Relaxed structures: Fm-3m LiF(100) on F-43m GaP(100)

4 cells of LiF(100) on 2 of GaP(100), with [01-1] along [001]; the film is strained by −3.1% and −3.1% in the plane and +2.5% along its normal. The learned potential PET-MAD placed the film on the substrate, for up to three pairs of terminations. DFT then relaxed up to 6 Å on each side of the interface, with the rest of the substrate held and the rest of the film rigid, and the same atoms of each slab alone.

The strained slab of Fm-3m LiF(100) alone (36 F and 36 Li atoms), relaxed in r2SCAN+rVV10:
72
Lattice="3.8427 3.8427 0 -3.8427 3.8427 0 0 0 30.24" pbc="T T F"
Li -0.004 1.904 7.023
Li -1.925 3.826 7.026
F -0.004 3.826 6.966
Li 1.918 3.825 7.025
F -1.925 5.747 6.966
Li -0.003 5.746 7.025
F 1.918 5.747 6.966
F -0.004 7.669 6.965
F -0.004 1.905 9.02
F -1.926 3.826 9.02
Li -0.005 3.826 9.01
F 1.917 3.826 9.02
Li -1.927 5.747 9.006
F -0.004 5.748 9.02
Li 1.917 5.747 9.008
Li -0.005 7.669 9.01
Li -0.005 1.905 11.055
Li -1.927 3.826 11.056
F -0.005 3.827 11.054
Li 1.916 3.826 11.055
F -1.927 5.748 11.055
Li -0.006 5.748 11.054
F 1.916 5.748 11.055
F -0.005 7.67 11.055
F -0.006 1.907 13.088
F -1.928 3.828 13.088
Li -0.006 3.828 13.088
F 1.915 3.828 13.088
Li -1.928 5.749 13.088
F -0.006 5.749 13.088
Li 1.915 5.749 13.088
Li -0.006 7.671 13.088
Li -0.006 1.907 15.12
Li -1.928 3.828 15.12
F -0.006 3.828 15.12
Li 1.915 3.828 15.12
F -1.928 5.749 15.12
Li -0.006 5.749 15.12
F 1.915 5.749 15.12
F -0.006 7.671 15.12
F -0.006 1.907 17.152
F -1.928 3.828 17.152
Li -0.006 3.828 17.152
F 1.915 3.828 17.152
Li -1.928 5.749 17.152
F -0.006 5.749 17.152
Li 1.915 5.749 17.152
Li -0.006 7.671 17.152
Li -0.006 1.907 19.184
Li -1.928 3.828 19.184
F -0.006 3.828 19.184
Li 1.915 3.828 19.184
F -1.928 5.749 19.184
Li -0.006 5.749 19.184
F 1.915 5.749 19.184
F -0.006 7.671 19.184
F -0.004 1.907 21.224
F -1.925 3.828 21.224
Li -0.003 3.828 21.229
F 1.917 3.828 21.224
Li -1.924 5.749 21.229
F -0.004 5.749 21.224
Li 1.918 5.749 21.229
Li -0.003 7.67 21.229
Li -0.003 1.904 23.21
Li -1.924 3.826 23.21
Li 1.918 3.826 23.21
Li -0.003 5.747 23.21
F -0.003 3.828 23.292
F -1.925 5.75 23.292
F 1.918 5.75 23.292
F -0.003 7.671 23.292

The interface (36 F, 14 Ga, 36 Li and 14 P atoms), relaxed in r2SCAN+rVV10:
100
Lattice="3.8427 3.8427 0 -3.8427 3.8427 0 0 0 51.84" pbc="T T F"
P -1.919 3.831 6.575
Ga -3.376 3.841 8.268
Ga -0.467 3.842 8.272
P 0.002 1.92 9.55
P 0 5.765 9.55
Ga 1.923 1.947 10.93
Ga 1.922 5.737 10.928
P -1.922 3.842 12.272
P 1.921 3.842 12.299
Ga 0 0 13.638
Ga 0 3.843 13.638
P 0 1.921 14.997
P 0 5.764 14.997
Ga -1.921 1.921 16.356
Ga 1.921 1.921 16.356
P -1.921 3.843 17.714
P 1.921 3.843 17.714
Ga 0 0 19.073
Ga 0 3.843 19.073
P -0.001 1.921 20.432
P 0.003 5.764 20.422
Ga -1.905 5.764 21.78
Ga 1.907 5.763 21.788
P -1.915 3.845 23.158
P 1.926 3.838 23.159
Ga 0.007 0.471 24.436
Ga 0.006 3.359 24.439
P -0.042 1.911 26.116
F 0.056 4.242 28.933
F 0.056 0.393 28.96
F -1.869 2.322 28.981
Li 0.059 2.323 29.021
F 1.983 2.321 28.975
Li -1.865 4.243 28.997
Li 1.977 4.242 28.997
Li 0.057 6.16 29.025
Li 0.057 0.397 30.997
Li -1.865 2.319 30.995
F 0.057 2.32 31.009
Li 1.979 2.319 30.995
F -1.863 4.241 31.01
Li 0.057 4.24 31.002
F 1.976 4.24 31.01
F 0.056 6.16 31.015
F 0.057 0.398 33.039
F -1.864 2.319 33.041
Li 0.057 2.318 33.038
F 1.978 2.319 33.041
Li -1.865 4.24 33.036
F 0.057 4.24 33.04
Li 1.978 4.24 33.036
Li 0.057 6.162 33.037
Li 0.056 0.397 35.071
Li -1.865 2.319 35.071
F 0.057 2.319 35.071
Li 1.978 2.319 35.071
F -1.865 4.24 35.071
Li 0.056 4.24 35.071
F 1.978 4.24 35.071
F 0.057 6.162 35.071
F 0.056 0.397 37.103
F -1.865 2.319 37.103
Li 0.057 2.319 37.103
F 1.978 2.319 37.103
Li -1.865 4.24 37.103
F 0.056 4.24 37.103
Li 1.978 4.24 37.103
Li 0.057 6.162 37.103
Li 0.056 0.397 39.135
Li -1.865 2.319 39.135
F 0.057 2.319 39.135
Li 1.978 2.319 39.135
F -1.865 4.24 39.135
Li 0.056 4.24 39.135
F 1.978 4.24 39.135
F 0.057 6.162 39.135
F 0.056 0.397 41.167
F -1.865 2.319 41.167
Li 0.057 2.319 41.167
F 1.978 2.319 41.167
Li -1.865 4.24 41.167
F 0.056 4.24 41.167
Li 1.978 4.24 41.167
Li 0.057 6.162 41.167
Li 0.06 0.397 43.212
Li -1.861 2.318 43.212
F 0.059 2.319 43.207
Li 1.981 2.318 43.212
F -1.863 4.24 43.207
Li 0.06 4.24 43.212
F 1.98 4.24 43.207
F 0.059 6.162 43.207
Li 0.06 2.316 45.194
Li -1.861 4.238 45.194
Li 1.981 4.238 45.194
Li 0.06 6.159 45.194
F 0.06 0.398 45.275
F -1.862 2.319 45.275
F 1.981 2.319 45.275
F 0.06 4.24 45.275
